Relaxed structures: Pnma CaSnO3(100) on F-43m BP(110)

1 cell of CaSnO3(100) on 3 of BP(110), with [001] along [1-1-2]; the film is strained by +0.6% and −0.6% in the plane and +0.0% along its normal. The learned potential PET-MAD placed the film on the substrate, for up to three pairs of terminations. DFT then relaxed up to 6 Å on each side of the interface, with the rest of the substrate held and the rest of the film rigid, and the same atoms of each slab alone.

The interface (42 B, 14 Ca, 42 O, 42 P and 14 Sn atoms), relaxed in r2SCAN+rVV10:
154
Lattice="3.201 4.527 0 -6.4021 4.527 0 0 0 56" pbc="T T F"
P 0 1.087 7.36
P -3.201 5.614 7.36
P 0 5.614 7.36
B -1.599 2.029 7.831
B -4.801 6.556 7.831
B -1.599 6.556 7.831
B 0 0.004 9.079
P -4.801 3.427 9.101
P -1.6 3.427 9.101
P 1.601 3.427 9.101
B -3.201 4.531 9.079
B 0 4.531 9.079
P 0.001 1.128 10.699
B -1.599 2.262 10.712
P -3.2 5.655 10.699
P 0.001 5.655 10.699
B -4.801 6.789 10.712
B -1.6 6.789 10.712
B 0 0 12.305
P -4.802 3.395 12.305
P -1.601 3.395 12.305
P 1.601 3.395 12.305
B -3.201 4.527 12.305
B 0 4.527 12.305
P 0 1.132 13.906
B -1.6 2.264 13.906
B 1.6 2.263 13.906
P -3.201 5.659 13.906
P 0 5.659 13.906
B -1.601 6.79 13.906
B 0 0 15.506
P -4.802 3.395 15.506
P -1.601 3.395 15.506
P 1.601 3.395 15.506
B -3.201 4.527 15.506
B 0 4.527 15.506
P 0 1.132 17.107
B -1.6 2.264 17.107
B 1.6 2.263 17.107
P -3.201 5.659 17.107
P 0 5.659 17.107
B -1.601 6.79 17.107
B 0 0 18.707
P -4.802 3.395 18.707
P -1.601 3.395 18.707
P 1.601 3.395 18.707
B -3.201 4.527 18.707
B 0 4.527 18.707
P 0 1.132 20.308
B -1.6 2.264 20.308
B 1.6 2.263 20.308
P -3.201 5.659 20.308
P 0 5.659 20.308
B -1.601 6.79 20.308
B 0 0 21.909
P -4.802 3.395 21.909
P -1.601 3.395 21.909
P 1.601 3.395 21.909
B -3.201 4.527 21.909
B 0 4.527 21.909
P 0 1.136 23.508
B -1.603 2.266 23.514
B 1.601 2.266 23.512
P -3.201 5.662 23.52
P -0.003 5.662 23.506
B -1.601 6.795 23.498
B 0.004 0.006 25.105
P -4.803 3.396 25.089
P -1.606 3.415 25.113
P 1.603 3.407 25.107
B -3.211 4.535 25.141
B 0.003 4.528 25.108
P 0.003 1.144 26.701
B -1.6 2.239 26.692
B 1.597 2.282 26.712
P -0.002 5.676 26.687
B -1.605 6.792 26.663
P -3.208 5.688 26.756
P -1.62 3.46 28.199
P -1.62 7.889 28.232
P 1.621 3.432 28.304
B -6.348 4.563 28.328
B -0.018 4.612 28.347
B -3.253 4.529 28.385
O 0.096 0.799 29.564
O -0.154 5.346 29.595
O -3.223 5.066 29.83
Sn -4.786 6.38 30.44
Sn -1.371 3.92 30.665
Ca -1.324 7.223 30.827
Ca 1.65 5.071 31.007
O 0.308 3.106 31.374
O -3.404 7.259 31.782
O -2.4 2.702 32.012
O -1.226 5.342 32.099
O -5.341 5.245 32.247
O 1.451 4.707 33.317
Ca -3.176 5.094 33.276
Sn -3.086 8.418 33.483
Sn 0.022 6.117 33.584
Ca 0.207 2.652 33.679
O -4.412 3.188 33.808
O -3.834 6.845 34.61
O -1.282 5.057 34.725
O -2.142 2.282 35.205
O -6.035 5.033 35.204
Ca -1.565 7.227 36.046
O 0.413 3.234 36.128
Sn -1.523 3.893 36.349
Sn -4.724 6.156 36.348
O -3.459 4.551 36.569
Ca 1.72 5.085 36.652
O -0.902 5.503 37.493
O -3.412 7.278 37.493
O -1.813 2.752 38.046
O -5.704 5.504 38.046
Ca -3.081 5.085 38.888
O 1.343 4.551 38.971
Sn 0.078 6.156 39.191
Sn -3.123 8.419 39.19
O -4.389 3.233 39.41
Ca 0.035 2.699 39.493
O -1.235 5.035 40.336
O -3.741 6.809 40.336
O -2.142 2.282 40.889
O -6.035 5.033 40.888
Ca -1.565 7.227 41.73
O 0.413 3.234 41.812
Sn -1.523 3.893 42.033
Sn -4.724 6.156 42.032
O -3.459 4.551 42.253
Ca 1.72 5.085 42.336
O -0.902 5.503 43.177
O -3.412 7.278 43.177
O -1.83 2.729 43.725
O -5.721 5.479 43.723
Ca -3.102 5.057 44.503
O 1.353 4.566 44.729
Sn 0.056 6.163 44.9
Sn -3.111 8.402 44.9
O -4.395 3.227 45.15
Ca 0.024 2.684 45.158
O -1.267 4.922 45.859
O -3.845 6.742 45.855
O -2.218 2.251 46.674
O -6.04 4.956 46.671
O 0.234 2.983 47.548
Sn -1.577 3.975 47.609
Sn -4.627 6.133 47.608
Ca -1.587 7.194 47.648
O -3.515 4.471 48.01
Ca 1.538 4.828 48.02
O -0.664 5.348 48.658
O -3.633 7.45 48.656

The strained slab of Pnma CaSnO3(100) alone (14 Ca, 42 O and 14 Sn atoms), relaxed in r2SCAN+rVV10:
70
Lattice="3.201 4.527 0 -6.4021 4.527 0 0 0 32" pbc="T T F"
O -2.386 2.479 6.542
O -5.814 4.904 6.541
O 0.455 3.343 7.196
Ca -1.392 7.523 7.161
Ca 1.737 5.155 7.535
Sn -1.477 3.853 7.586
O -3.279 4.854 7.63
Sn -4.823 6.219 7.586
O -0.837 5.575 8.524
O -3.413 7.397 8.524
O -1.787 2.92 9.339
O -5.601 5.615 9.338
O 1.348 4.607 10.038
Ca -3.068 5.152 10.027
Sn 0.097 6.197 10.291
Sn -3.138 8.484 10.291
O -4.403 3.264 10.462
Ca 0.052 2.774 10.691
O -1.218 5.106 11.467
O -3.729 6.88 11.466
O 0.365 0.554 12.014
O -2.143 2.33 12.014
O 0.412 3.282 12.937
Ca -1.566 7.275 12.856
Sn -1.525 3.941 13.159
Sn -4.726 6.204 13.158
O -3.461 4.6 13.379
Ca 1.718 5.133 13.461
O -0.904 5.551 14.302
O -3.414 7.327 14.303
O 0.696 1.025 14.856
O -1.815 2.8 14.856
Ca -3.083 5.134 15.698
O 1.341 4.599 15.781
Sn 0.076 6.204 16.001
Sn -3.125 8.468 16
O -4.39 3.281 16.22
Ca 0.033 2.747 16.303
O -1.236 5.083 17.145
O -3.743 6.857 17.146
O 0.365 0.554 17.698
O -2.143 2.33 17.698
Ca -1.566 7.275 18.54
O 0.412 3.282 18.621
Sn -1.525 3.941 18.843
Sn -4.726 6.204 18.842
O -3.461 4.6 19.063
Ca 1.718 5.133 19.145
O -0.904 5.551 19.986
O -3.414 7.327 19.987
O 0.679 1.001 20.533
O -1.832 2.777 20.535
Ca -3.104 5.105 21.313
O 1.351 4.615 21.539
Sn 0.054 6.211 21.71
Sn -3.113 8.45 21.709
Ca 0.022 2.732 21.968
O -4.397 3.276 21.959
O -1.268 4.97 22.669
O -3.847 6.79 22.665
O -2.22 2.299 23.483
O -6.042 5.004 23.48
O 0.233 3.032 24.358
Sn -1.578 4.023 24.418
Sn -4.628 6.181 24.418
Ca -1.589 7.242 24.458
O -3.516 4.519 24.82
Ca 1.536 4.876 24.83
O -0.666 5.397 25.468
O -3.635 7.498 25.466
